Relaxed structures from a DFT study of interstitial H in amorphous In-Ga oxide (In:Ga = 1:5)

They can include metastable forms and reference structures, such as a clean host or a free molecule. Learned potentials proposed many of the starting structures, and made any amorphous part.

A periodic cell (Ga60HIn12O108, charge +1), relaxed in r2SCAN:
181
Lattice="13.0567 0 0 0 13.0567 0 0 0 13.0567" pbc="T T T"
O 5.134 10.652 0.023
Ga 11.385 1.094 0.072
O 12.46 10.212 0.187
O 12.593 2.479 0.274
In 0.965 11.6 0.293
Ga 9.619 5.3 0.397
O 1.805 0.492 0.574
O 6.08 5.559 0.587
In 7.116 10.389 0.601
Ga 6.315 1.291 0.808
O 4.59 0.418 0.883
Ga 12.201 4.172 0.853
O 9.806 8.665 0.938
O 12.837 7.434 0.95
Ga 2.344 4.028 1.23
O 3.366 5.506 1.245
Ga 2.955 8.777 1.541
Ga 9.575 11.874 1.546
O 10.738 0.323 1.594
O 0.666 4.81 1.596
O 2.216 10.407 1.727
Ga 3.059 1.033 1.768
O 10.685 4.452 1.844
O 8.666 6.175 1.845
O 4.52 7.862 1.865
In 11.599 9.193 1.866
O 7.825 11.945 2.143
Ga 6.854 5.496 2.238
Ga 8.792 7.96 2.338
O 7.272 9.036 2.25
O 3.052 2.751 2.35
Ga 0.524 6.57 2.377
O 0.228 11.918 2.454
O 6.679 1.493 2.572
O 10.702 10.977 2.649
O 2.052 7.577 2.651
O 7.73 3.991 2.906
Ga 3.425 6.351 2.894
Ga 5.791 8.313 3.118
Ga 11.72 12.628 3.102
Ga 1.022 10.421 3.152
O 5.228 4.511 3.36
O 12.999 8.994 3.445
O 2.694 0.333 3.509
Ga 7.104 12.931 3.472
In 9.621 4.479 3.582
O 6.659 6.737 3.619
O 10.124 8.118 3.58
O 12.67 1.306 3.686
Ga 6.376 2.998 3.733
O 2.37 4.959 3.677
O 5.442 12.172 3.767
H 2.474 11.769 4.014
O 13.005 6.24 4.093
Ga 3.517 3.54 4.186
O 4.834 9.325 4.315
Ga 4.311 0.406 4.472
Ga 1.271 1.193 4.463
O 4.804 2.126 4.508
O 4.148 6.89 4.5
O 2.167 10.957 4.484
O 9.789 2.622 4.617
O 10.786 12.971 4.693
Ga 0.897 4.578 4.812
Ga 5.473 5.657 4.923
Ga 11.451 1.898 4.973
O 1.882 2.834 4.998
O 12.215 3.835 5.046
O 7.675 0.597 5.071
Ga 12.986 7.846 5.084
Ga 5.093 10.896 5.241
Ga 10.046 8.784 5.263
O 6.957 3.313 5.538
O 9.685 5.407 5.468
Ga 3.551 8.357 5.522
O 9.212 10.373 5.636
Ga 8.42 2.193 5.759
O 4.355 4.382 5.801
O 1.669 7.942 5.795
O 11.806 9.143 5.786
O 1.031 0.142 5.987
O 6.731 10.964 6.049
Ga 10.058 11.98 6.032
O 4.205 12.517 6.01
Ga 11.379 4.99 6.276
O 6.522 6.254 6.334
O 8.825 7.953 6.494
O 3.756 9.998 6.466
O 1.627 4.989 6.555
Ga 8.371 6.11 6.615
O 12.188 6.635 6.635
In 2.24 11.554 6.551
Ga 5.286 3.069 6.743
O 11.523 1.464 6.795
Ga 7.83 9.63 6.888
In 6.888 12.837 6.925
Ga 2.001 6.697 7.154
O 3.784 7.291 7.162
O 3.632 2.28 7.31
O 8.917 12.765 7.317
Ga 0.085 0.798 7.428
Ga 12.149 10.052 7.395
Ga 2.291 3.5 7.468
O 11.129 11.553 7.529
O 6.185 1.599 7.627
O 8.912 2.434 7.562
Ga 5.589 7.2 7.62
O 6.194 8.92 7.562
O 0.866 10.344 7.616
O 0.828 2.463 7.889
O 11.336 4.225 7.894
Ga 10.714 2.561 8.145
O 8.333 5.081 8.153
O 5.841 4.024 8.352
In 4.572 10.138 8.387
Ga 12.164 7.045 8.47
O 8.784 10.161 8.482
O 5.671 12.039 8.484
O 3.018 12.103 8.47
In 4.261 0.721 8.577
Ga 7.53 3.235 8.557
O 11.422 8.767 8.554
O 0.98 6.762 8.727
Ga 9.497 11.866 8.822
O 0.342 12.895 8.946
O 2.572 4.261 9.27
O 5.688 6.848 9.388
Ga 9.737 8.866 9.391
O 11.662 1.794 9.6
Ga 0.25 2.654 9.615
In 1.561 11.049 9.552
O 10.955 6.406 9.701
O 3.04 9.569 9.703
Ga 5.485 5.073 9.822
O 8.243 7.823 9.776
In 8.793 5.827 10.044
Ga 1.475 5.553 10.061
O 7.999 12.305 10.118
O 4.5 2.054 10.231
O 5.761 9.92 10.23
Ga 6.341 11.655 10.177
O 7.59 2.298 10.254
O 9.892 3.91 10.316
O 0.03 4.366 10.298
O 10.417 12.306 10.348
Ga 12.163 12.829 10.304
O 1.593 1.951 10.662
Ga 11.409 4.924 10.701
Ga 6.574 8.241 10.671
O 12.912 11.042 10.67
O 7.033 4.92 10.825
Ga 3.171 3.207 10.881
O 13.047 8.121 11.106
O 10.331 9.265 11.11
O 5.205 12.802 11.092
Ga 6.07 1.539 11.168
O 4.356 4.688 11.222
Ga 9.001 2.779 11.438
Ga 12.121 9.616 11.499
In 3.866 9.507 11.605
O 1.92 6.062 11.74
O 5.092 7.828 11.741
Ga 8.911 12.747 11.667
O 2.691 11.403 11.998
O 12.708 0.26 12.085
O 9.88 1.292 12.082
O 9.182 6.494 12.078
O 7.557 8.988 12.152
Ga 9.248 8.314 12.282
Ga 1.08 1.725 12.438
O 7.282 0.577 12.466
Ga 6.728 4.306 12.529
O 11.34 5.021 12.533
Ga 0.914 7.464 12.48
In 4.106 6.303 12.601
Ga 4.26 12.213 12.607
O 5.831 2.686 12.712
O 2.384 3.126 12.684
O 8.518 3.821 12.912
O 2.58 8.315 12.86
O 8.996 11.391 12.927

A periodic cell (Ga60HIn12O108, charge +1), relaxed in HSE06:
181
Lattice="13.0567 0 0 0 13.0567 0 0 0 13.0567" pbc="T T T"
O 5.164 10.655 0.021
Ga 11.383 1.089 0.07
O 12.497 10.221 0.181
O 12.585 2.474 0.293
In 1.006 11.591 0.329
Ga 9.615 5.302 0.412
O 1.795 0.498 0.576
O 6.075 5.547 0.586
In 7.124 10.383 0.614
Ga 6.316 1.306 0.798
O 4.593 0.432 0.884
Ga 12.189 4.16 0.878
O 9.825 8.668 0.943
O 12.853 7.441 0.953
Ga 2.343 4.039 1.22
O 3.357 5.522 1.23
Ga 2.952 8.766 1.544
Ga 9.574 11.877 1.54
O 10.739 0.317 1.59
O 0.661 4.81 1.592
Ga 3.056 1.046 1.757
O 8.646 6.191 1.828
In 11.616 9.204 1.848
O 2.219 10.392 1.752
O 10.678 4.468 1.871
O 4.516 7.866 1.881
O 7.835 11.934 2.148
Ga 6.853 5.501 2.238
O 3.046 2.76 2.331
Ga 8.797 7.965 2.333
O 7.272 9.033 2.253
Ga 0.527 6.565 2.377
O 0.227 11.904 2.46
O 6.705 1.498 2.558
O 2.051 7.569 2.649
O 10.712 10.975 2.623
O 7.731 4.005 2.921
Ga 3.427 6.35 2.892
Ga 5.79 8.314 3.122
Ga 11.719 12.62 3.096
Ga 1.019 10.412 3.164
O 5.235 4.511 3.353
O 12.99 8.993 3.443
O 2.691 0.335 3.492
Ga 7.111 12.936 3.462
In 9.616 4.441 3.6
O 6.646 6.736 3.618
O 10.108 8.12 3.585
O 12.667 1.292 3.691
Ga 6.372 2.996 3.729
O 2.379 4.957 3.673
O 5.459 12.173 3.764
H 2.457 11.776 4.019
O 13.016 6.238 4.093
Ga 3.521 3.535 4.18
O 4.829 9.317 4.322
Ga 4.309 0.395 4.448
Ga 1.274 1.191 4.453
O 4.794 2.112 4.458
O 4.145 6.886 4.504
O 2.153 10.969 4.487
O 9.788 2.608 4.644
O 10.792 12.953 4.692
Ga 0.905 4.57 4.809
Ga 5.471 5.654 4.917
Ga 11.45 1.881 4.97
O 1.879 2.834 4.966
O 12.22 3.833 5.044
O 7.696 0.565 5.069
Ga 12.986 7.838 5.082
Ga 5.083 10.891 5.233
Ga 10.038 8.792 5.257
O 6.952 3.272 5.534
O 9.679 5.396 5.466
Ga 3.55 8.349 5.532
O 9.202 10.373 5.637
Ga 8.407 2.162 5.773
O 4.385 4.361 5.787
O 1.665 7.938 5.801
O 11.799 9.124 5.788
O 1.047 0.157 5.988
Ga 10.045 11.977 6.03
O 4.178 12.486 5.966
O 6.715 10.94 6.055
Ga 11.38 4.984 6.266
O 6.525 6.238 6.338
O 1.641 4.986 6.55
O 8.818 7.956 6.483
O 3.751 9.987 6.476
In 2.242 11.555 6.543
Ga 8.375 6.123 6.603
O 12.187 6.623 6.638
O 11.534 1.454 6.787
Ga 5.297 3.052 6.753
Ga 7.826 9.62 6.892
In 6.879 12.801 6.916
Ga 1.996 6.693 7.153
O 3.781 7.279 7.164
O 3.616 2.315 7.324
O 8.904 12.764 7.315
Ga 0.105 0.812 7.423
Ga 12.138 10.046 7.389
Ga 2.278 3.515 7.496
O 11.106 11.535 7.522
O 6.078 1.503 7.555
O 8.899 2.444 7.573
Ga 5.587 7.189 7.62
O 6.193 8.905 7.57
O 0.85 10.366 7.6
O 0.813 2.481 7.9
O 11.308 4.217 7.877
Ga 10.723 2.547 8.122
O 8.362 5.137 8.177
O 5.895 3.981 8.363
In 4.582 10.125 8.384
O 2.988 12.146 8.446
In 4.254 0.728 8.545
Ga 12.157 7.037 8.467
O 11.414 8.757 8.548
O 8.785 10.16 8.479
O 5.655 12.004 8.485
Ga 7.633 3.356 8.608
O 0.973 6.751 8.723
Ga 9.487 11.869 8.818
O 0.322 12.911 8.942
O 2.558 4.264 9.289
O 5.699 6.826 9.381
Ga 9.743 8.886 9.403
In 1.55 11.071 9.515
O 11.647 1.811 9.595
Ga 0.234 2.659 9.624
O 10.967 6.399 9.714
O 3.051 9.63 9.711
Ga 5.503 5.057 9.815
O 8.25 7.846 9.808
Ga 1.464 5.556 10.069
In 8.81 5.866 10.079
O 7.993 12.292 10.12
O 4.488 2.034 10.227
O 5.764 9.916 10.239
Ga 6.331 11.653 10.172
O 7.602 2.321 10.253
O 9.871 3.935 10.338
O 0.018 4.374 10.302
O 10.408 12.321 10.337
Ga 12.156 12.829 10.306
O 12.917 11.046 10.645
O 1.574 1.963 10.67
Ga 11.402 4.922 10.722
Ga 6.574 8.252 10.692
O 7.052 4.923 10.821
Ga 3.169 3.196 10.878
O 13.054 8.131 11.117
O 10.348 9.272 11.118
O 5.228 12.805 11.108
Ga 6.073 1.549 11.152
O 4.365 4.681 11.205
Ga 9 2.781 11.453
Ga 12.142 9.63 11.497
In 3.865 9.518 11.61
O 1.929 6.082 11.734
O 5.072 7.825 11.726
Ga 8.9 12.755 11.663
O 2.72 11.4 12.048
O 12.698 0.275 12.074
O 9.879 1.294 12.086
O 9.211 6.508 12.092
O 7.56 8.973 12.181
Ga 9.26 8.327 12.29
Ga 1.069 1.727 12.442
O 7.292 0.608 12.458
Ga 6.732 4.308 12.525
Ga 0.926 7.478 12.483
O 11.329 4.995 12.553
In 4.11 6.288 12.582
Ga 4.291 12.213 12.619
O 5.837 2.692 12.697
O 2.377 3.131 12.677
O 8.517 3.829 12.92
O 2.581 8.337 12.86
O 8.979 11.404 12.927

A periodic cell (Ga60HIn12O108, charge -1), relaxed in r2SCAN:
181
Lattice="13.0567 0 0 0 13.0567 0 0 0 13.0567" pbc="T T T"
O 5.103 10.608 0.003
Ga 11.376 1.081 0.051
O 12.496 10.25 0.192
O 12.566 2.478 0.278
In 1.027 11.598 0.382
Ga 9.57 5.259 0.463
In 7.098 10.332 0.528
O 1.804 0.53 0.582
O 6.016 5.496 0.657
Ga 6.453 1.115 0.85
O 4.629 0.393 0.899
Ga 12.146 4.138 0.945
O 12.956 7.44 0.985
O 9.868 8.504 0.968
Ga 2.288 4.088 1.194
O 3.128 5.671 1.211
Ga 9.557 11.837 1.392
O 10.727 0.298 1.563
Ga 3.004 8.771 1.588
Ga 3.101 1.101 1.728
O 0.607 4.778 1.675
O 7.712 11.941 1.718
O 2.248 10.403 1.761
O 10.598 4.347 1.903
O 4.568 7.81 1.865
In 11.634 9.187 1.852
O 8.58 6.04 1.964
O 7.326 9 2.208
O 3.076 2.834 2.276
Ga 6.622 5.44 2.395
Ga 0.635 6.579 2.427
Ga 8.791 7.86 2.371
O 0.256 11.895 2.54
O 6.98 1.305 2.559
O 10.655 10.965 2.562
O 2.134 7.643 2.8
Ga 3.519 6.331 2.973
O 7.479 3.932 3.104
Ga 5.826 8.367 3.1
Ga 11.696 12.593 3.069
Ga 1.103 10.421 3.237
O 4.924 4.967 3.298
O 2.73 0.369 3.431
O 12.979 8.997 3.425
Ga 7.369 12.694 3.453
O 12.666 1.332 3.65
In 9.444 4.47 3.591
O 10.088 8.005 3.639
O 2.328 5.001 3.704
O 6.652 6.812 3.715
O 5.599 12.188 3.74
Ga 6.642 2.537 4.005
Ga 3.542 3.584 4.116
O 12.996 6.244 4.1
O 4.779 9.508 4.057
H 8.624 12.074 4.097
Ga 4.371 0.381 4.321
O 4.838 2.153 4.278
Ga 1.298 1.182 4.378
O 9.757 2.619 4.701
O 4.024 7.106 4.688
O 2.17 10.339 4.667
O 10.886 12.934 4.707
Ga 0.891 4.567 4.826
O 1.914 2.821 4.946
Ga 11.459 1.899 4.964
Ga 5.347 5.826 5.008
O 7.361 1.014 5.099
O 12.213 3.82 5.057
Ga 12.957 7.85 5.074
Ga 3.182 8.738 5.123
Ga 5.151 10.907 5.178
Ga 10.02 8.636 5.332
O 9.591 5.342 5.497
O 9.182 10.235 5.652
O 6.992 3.456 5.763
O 4.365 4.373 5.755
O 11.772 9.132 5.774
O 1.06 0.115 5.904
O 1.591 7.918 5.875
Ga 9.991 11.887 5.896
O 4.24 12.53 5.897
Ga 8.463 2.284 5.977
O 6.731 10.971 6.095
Ga 11.323 4.966 6.248
O 6.447 6.262 6.426
O 3.872 9.95 6.444
In 2.292 11.52 6.418
O 1.611 4.979 6.563
O 12.045 6.636 6.604
O 8.801 7.868 6.584
Ga 8.285 6.039 6.672
O 11.556 1.485 6.799
Ga 5.325 3.194 6.84
Ga 7.817 9.597 6.925
In 6.79 12.91 6.86
O 8.852 12.757 7.134
Ga 2.052 6.691 7.171
O 3.682 2.325 7.321
Ga 0.136 0.791 7.354
Ga 12.139 10.054 7.363
O 11.064 11.531 7.435
Ga 2.31 3.516 7.459
O 6.204 8.906 7.623
O 0.849 10.396 7.56
O 3.718 7.059 7.69
Ga 5.502 7.216 7.699
O 6.212 1.662 7.754
O 8.959 2.384 7.75
O 0.868 2.445 7.876
O 11.336 4.239 7.892
Ga 10.779 2.565 8.193
O 8.314 5.016 8.214
Ga 12.106 6.996 8.439
In 4.584 10.138 8.368
O 2.979 12.164 8.365
O 5.811 4.066 8.465
O 11.432 8.76 8.54
O 8.787 10.17 8.489
O 5.624 12.075 8.461
In 4.232 0.756 8.621
Ga 7.481 3.188 8.642
O 0.895 6.717 8.692
Ga 9.484 11.907 8.677
O 0.325 12.914 8.893
O 2.522 4.227 9.301
O 5.906 6.853 9.45
Ga 9.776 8.898 9.404
In 1.533 11.101 9.465
O 11.712 1.826 9.643
Ga 0.306 2.672 9.608
O 3.043 9.668 9.701
O 10.96 6.392 9.756
O 8.331 7.836 9.833
Ga 5.515 5.13 9.922
Ga 1.451 5.58 10.042
O 7.991 12.353 10.004
In 8.783 5.816 10.082
Ga 6.343 11.685 10.134
O 5.793 9.941 10.227
O 10.407 12.383 10.195
O 4.487 2.059 10.292
O 7.568 2.299 10.327
O 0.026 4.36 10.344
Ga 12.16 12.869 10.266
O 9.901 3.923 10.397
O 12.876 11.063 10.588
O 1.612 1.916 10.659
Ga 6.603 8.252 10.657
Ga 11.417 4.931 10.79
Ga 3.158 3.235 10.895
O 7.047 4.887 10.934
O 0.054 8.171 11.135
O 10.389 9.234 11.133
O 5.181 12.784 11.085
Ga 6.055 1.515 11.226
O 4.355 4.701 11.277
Ga 8.986 2.779 11.482
Ga 12.168 9.654 11.505
In 3.85 9.516 11.597
Ga 8.951 12.726 11.554
O 1.944 6.098 11.698
O 5.096 7.845 11.728
O 2.681 11.425 12.033
O 12.702 0.271 12.057
O 9.885 1.281 12.052
O 9.151 6.453 12.141
O 7.598 8.945 12.149
Ga 9.299 8.276 12.287
O 7.306 0.494 12.392
Ga 1.054 1.726 12.427
Ga 0.969 7.476 12.495
Ga 6.706 4.239 12.623
O 11.324 5.033 12.625
Ga 4.266 12.197 12.626
O 2.328 3.164 12.661
In 4.138 6.337 12.658
O 9.197 11.337 12.729
O 5.88 2.588 12.815
O 2.619 8.337 12.898
O 8.503 3.764 12.995

A periodic cell (Ga60HIn12O108, charge -1), relaxed in HSE06:
181
Lattice="13.0567 0 0 0 13.0567 0 0 0 13.0567" pbc="T T T"
Ga 11.371 1.081 0.047
O 5.138 10.606 -0.001
O 12.534 10.261 0.186
O 12.559 2.473 0.294
In 1.071 11.582 0.429
Ga 9.568 5.254 0.468
In 7.108 10.307 0.544
O 1.788 0.531 0.585
O 6.016 5.496 0.655
Ga 6.446 1.146 0.843
O 4.63 0.41 0.904
Ga 12.138 4.128 0.958
O 12.958 7.446 0.98
O 9.885 8.498 0.973
Ga 2.289 4.098 1.183
O 3.141 5.672 1.193
Ga 9.566 11.834 1.387
O 10.738 0.286 1.557
Ga 2.993 8.75 1.588
Ga 3.091 1.114 1.715
O 0.605 4.784 1.655
O 7.73 11.903 1.727
In 11.656 9.194 1.827
O 2.254 10.382 1.795
O 10.592 4.35 1.915
O 4.56 7.819 1.89
O 8.576 6.035 1.964
O 7.324 8.973 2.209
O 3.074 2.842 2.26
Ga 6.609 5.435 2.396
Ga 0.622 6.57 2.421
Ga 8.801 7.853 2.368
O 10.674 10.956 2.538
O 6.984 1.297 2.55
O 0.263 11.875 2.564
O 2.12 7.62 2.78
Ga 3.512 6.327 2.967
O 7.468 3.927 3.106
Ga 5.826 8.36 3.115
Ga 11.699 12.582 3.068
O 4.913 4.969 3.29
Ga 1.104 10.399 3.261
O 2.731 0.381 3.416
O 12.968 8.989 3.422
Ga 7.366 12.685 3.439
In 9.424 4.465 3.586
O 12.665 1.317 3.655
O 2.325 4.994 3.692
O 6.636 6.797 3.719
O 10.065 7.991 3.656
O 5.604 12.182 3.744
Ga 6.639 2.524 4.004
Ga 3.544 3.582 4.103
O 12.998 6.239 4.098
O 4.812 9.492 4.109
H 8.618 12.072 4.102
Ga 4.37 0.373 4.302
O 4.836 2.143 4.253
Ga 1.3 1.18 4.372
O 9.76 2.625 4.7
O 4.011 7.104 4.684
O 2.176 10.322 4.684
O 10.878 12.919 4.7
Ga 0.9 4.56 4.826
O 1.916 2.818 4.922
Ga 11.459 1.899 4.952
Ga 5.338 5.83 5.003
O 7.365 1.014 5.101
O 12.222 3.818 5.056
Ga 12.955 7.838 5.072
Ga 3.196 8.736 5.159
Ga 5.158 10.916 5.194
Ga 10.007 8.637 5.334
O 9.578 5.335 5.487
O 4.381 4.364 5.736
O 9.172 10.235 5.657
O 6.988 3.446 5.759
O 11.764 9.111 5.776
O 1.07 0.124 5.902
O 1.585 7.913 5.879
Ga 9.988 11.883 5.901
O 4.223 12.521 5.871
Ga 8.46 2.289 5.966
O 6.725 10.984 6.13
Ga 11.316 4.963 6.229
O 6.44 6.262 6.426
In 2.296 11.527 6.411
O 3.869 9.962 6.469
O 1.63 4.975 6.559
O 12.044 6.621 6.602
O 8.793 7.867 6.584
Ga 8.279 6.041 6.667
O 11.566 1.483 6.781
Ga 5.327 3.197 6.839
Ga 7.82 9.597 6.937
In 6.805 12.916 6.874
O 8.855 12.748 7.147
Ga 2.049 6.688 7.173
Ga 0.147 0.803 7.347
O 3.68 2.349 7.33
Ga 12.134 10.041 7.357
O 11.055 11.51 7.431
Ga 2.303 3.524 7.482
O 0.839 10.41 7.544
O 6.204 8.906 7.626
O 6.191 1.651 7.738
O 8.953 2.387 7.737
O 3.719 7.076 7.666
Ga 5.503 7.218 7.701
O 0.862 2.455 7.882
O 11.309 4.234 7.867
Ga 10.78 2.558 8.164
O 8.309 5.03 8.219
O 2.95 12.213 8.344
Ga 12.1 6.982 8.431
In 4.604 10.143 8.374
O 5.821 4.058 8.466
O 11.43 8.746 8.534
O 8.799 10.158 8.497
O 5.608 12.085 8.474
In 4.227 0.77 8.603
Ga 7.498 3.207 8.639
O 0.89 6.704 8.689
Ga 9.486 11.894 8.682
O 0.306 12.924 8.882
O 2.51 4.23 9.312
Ga 9.786 8.891 9.417
In 1.523 11.12 9.426
O 5.898 6.857 9.453
O 11.699 1.837 9.621
Ga 0.288 2.677 9.611
O 3.065 9.74 9.716
O 10.961 6.384 9.754
Ga 5.527 5.13 9.918
O 8.339 7.834 9.855
Ga 1.438 5.578 10.048
O 7.991 12.341 10.012
In 8.788 5.82 10.086
Ga 6.338 11.692 10.14
O 5.808 9.943 10.228
O 10.405 12.391 10.189
O 4.473 2.04 10.293
O 7.562 2.314 10.321
O 0.011 4.367 10.339
Ga 12.156 12.872 10.261
O 9.89 3.939 10.416
O 12.889 11.072 10.572
O 1.592 1.932 10.663
Ga 6.604 8.256 10.669
Ga 11.408 4.935 10.805
Ga 3.153 3.228 10.894
O 7.051 4.899 10.936
O 0.063 8.185 11.141
O 10.408 9.228 11.141
O 5.205 12.788 11.113
Ga 6.054 1.524 11.222
O 4.353 4.704 11.258
Ga 8.979 2.781 11.483
Ga 12.188 9.671 11.5
In 3.853 9.529 11.608
Ga 8.949 12.733 11.554
O 1.943 6.111 11.691
O 5.083 7.851 11.726
O 12.687 0.299 12.035
O 9.882 1.288 12.05
O 9.172 6.451 12.144
O 2.714 11.418 12.099
O 7.608 8.931 12.166
Ga 9.312 8.271 12.29
O 7.316 0.529 12.399
Ga 1.04 1.723 12.427
Ga 0.974 7.485 12.494
Ga 6.711 4.25 12.621
O 11.321 5.019 12.637
In 4.136 6.329 12.636
Ga 4.3 12.193 12.648
O 2.324 3.16 12.658
O 9.198 11.351 12.726
O 5.878 2.603 12.803
O 2.618 8.351 12.894
O 8.499 3.767 12.993

A periodic cell (Ga60HIn12O108, charge +1), relaxed in r2SCAN:
181
Lattice="13.0567 0 0 0 13.0567 0 0 0 13.0567" pbc="T T T"
Ga 11.413 1.072 0.069
O 5.179 10.641 0.117
O 12.528 10.242 0.183
O 12.61 2.466 0.274
Ga 9.62 5.266 0.387
In 1.064 11.56 0.448
O 1.779 0.496 0.626
O 6.067 5.559 0.589
In 7.184 10.381 0.555
Ga 6.323 1.33 0.819
O 4.6 0.449 0.92
Ga 12.205 4.15 0.866
O 12.866 7.415 0.935
O 9.887 8.621 0.919
Ga 2.337 4.043 1.165
O 3.325 5.537 1.236
Ga 2.954 8.735 1.516
O 10.819 0.272 1.596
O 0.669 4.785 1.624
Ga 9.595 11.884 1.583
Ga 3.059 1.09 1.775
O 10.67 4.414 1.837
O 8.674 6.157 1.839
O 4.534 7.813 1.801
In 11.667 9.204 1.841
O 2.285 10.371 1.818
Ga 6.848 5.535 2.238
O 7.332 8.99 2.15
O 7.856 11.995 2.185
O 3.065 2.821 2.334
Ga 8.855 7.943 2.311
Ga 0.533 6.571 2.386
O 6.682 1.58 2.58
O 10.722 10.942 2.649
O 2.066 7.57 2.664
O 0.312 11.802 2.655
O 7.685 4.036 2.928
Ga 3.462 6.367 2.91
Ga 5.827 8.287 3.006
H 5.099 10.537 3.078
Ga 11.764 12.558 3.14
Ga 1.148 10.295 3.314
O 5.164 4.665 3.374
O 12.984 8.892 3.426
O 2.688 0.364 3.48
Ga 7.16 13.042 3.483
In 9.603 4.5 3.568
O 6.674 6.779 3.633
O 10.105 8.061 3.618
O 12.643 1.274 3.663
Ga 6.315 3.088 3.746
O 2.393 5.07 3.787
O 5.077 9.832 3.75
O 5.495 12.317 3.8
O 12.938 6.17 4.061
Ga 3.464 3.586 4.193
Ga 1.253 1.157 4.41
Ga 4.263 0.464 4.454
O 4.766 2.199 4.504
O 4.219 7.29 4.452
O 9.765 2.623 4.58
O 2.236 10.136 4.734
O 10.765 12.94 4.684
Ga 0.838 4.566 4.816
Ga 11.421 1.876 4.944
O 1.823 2.833 4.926
Ga 5.378 5.818 4.944
O 7.704 0.641 5.112
O 12.159 3.799 5.051
Ga 12.85 7.764 5.069
Ga 9.994 8.771 5.274
Ga 5.157 10.992 5.279
O 6.92 3.37 5.544
O 9.596 5.357 5.486
Ga 3.129 8.504 5.495
Ga 8.401 2.266 5.745
O 9.199 10.372 5.669
O 4.317 4.479 5.799
O 11.758 9.12 5.775
O 1.028 0.057 5.915
O 1.465 7.758 5.885
O 4.144 12.524 5.968
O 6.763 11.012 6.114
Ga 10.083 11.963 6.056
Ga 11.287 4.922 6.288
O 6.449 6.326 6.358
O 4.018 9.92 6.387
In 2.262 11.454 6.395
O 8.787 7.947 6.511
O 1.553 4.908 6.581
Ga 8.297 6.114 6.628
O 12.055 6.58 6.621
Ga 5.269 3.148 6.728
O 11.523 1.41 6.766
Ga 7.837 9.633 6.941
In 6.972 12.894 6.982
Ga 1.968 6.585 7.215
O 3.667 7.32 7.152
O 3.631 2.291 7.25
Ga 0.086 0.713 7.371
Ga 12.163 9.997 7.378
O 8.98 12.761 7.366
Ga 2.252 3.454 7.483
O 11.171 11.52 7.536
O 6.184 1.647 7.613
O 8.891 2.42 7.552
Ga 5.47 7.285 7.611
O 0.89 10.295 7.552
O 6.226 8.949 7.665
O 0.826 2.372 7.874
O 11.312 4.153 7.906
Ga 10.701 2.482 8.129
O 8.294 5.057 8.145
O 5.805 4.037 8.358
Ga 12.117 6.981 8.449
In 4.588 10.198 8.394
O 3.039 12.037 8.356
In 4.236 0.716 8.507
Ga 7.485 3.203 8.548
O 11.428 8.722 8.544
O 8.81 10.151 8.518
O 5.691 12.103 8.509
O 0.912 6.674 8.754
Ga 9.535 11.838 8.859
O 0.364 12.872 8.922
O 2.545 4.221 9.267
O 5.642 6.88 9.372
Ga 9.759 8.838 9.406
In 1.547 11.025 9.457
O 11.641 1.724 9.587
Ga 0.237 2.567 9.599
O 10.942 6.352 9.713
O 3.06 9.598 9.703
Ga 5.468 5.108 9.811
O 8.256 7.798 9.763
In 8.787 5.796 10.033
Ga 1.427 5.482 10.088
O 8.016 12.31 10.141
O 4.484 2.011 10.198
Ga 6.352 11.681 10.204
O 7.561 2.291 10.255
O 9.864 3.874 10.33
O 0.005 4.272 10.307
O 5.76 9.954 10.264
Ga 12.184 12.796 10.297
O 10.436 12.274 10.389
O 1.602 1.904 10.645
Ga 6.583 8.248 10.642
O 12.91 11.008 10.589
Ga 11.393 4.86 10.703
O 7.009 4.943 10.824
Ga 3.175 3.178 10.86
O 0.005 8.118 11.104
O 10.367 9.245 11.117
Ga 6.047 1.532 11.171
O 4.339 4.686 11.206
O 5.223 12.792 11.159
Ga 8.973 2.747 11.453
Ga 12.161 9.623 11.501
In 3.881 9.523 11.613
O 5.111 7.844 11.745
Ga 8.928 12.747 11.69
O 1.898 6.011 11.752
O 12.725 0.257 12.059
O 9.891 1.284 12.104
O 9.179 6.462 12.075
O 7.604 8.982 12.109
O 2.747 11.381 12.107
Ga 9.284 8.278 12.273
Ga 1.079 1.682 12.421
O 7.304 0.612 12.487
Ga 6.711 4.31 12.518
O 11.344 4.989 12.536
Ga 0.918 7.435 12.466
In 4.12 6.31 12.599
O 5.802 2.694 12.698
O 2.396 3.085 12.661
Ga 4.31 12.198 12.686
O 2.584 8.3 12.835
O 8.49 3.802 12.917
O 9.018 11.395 12.957
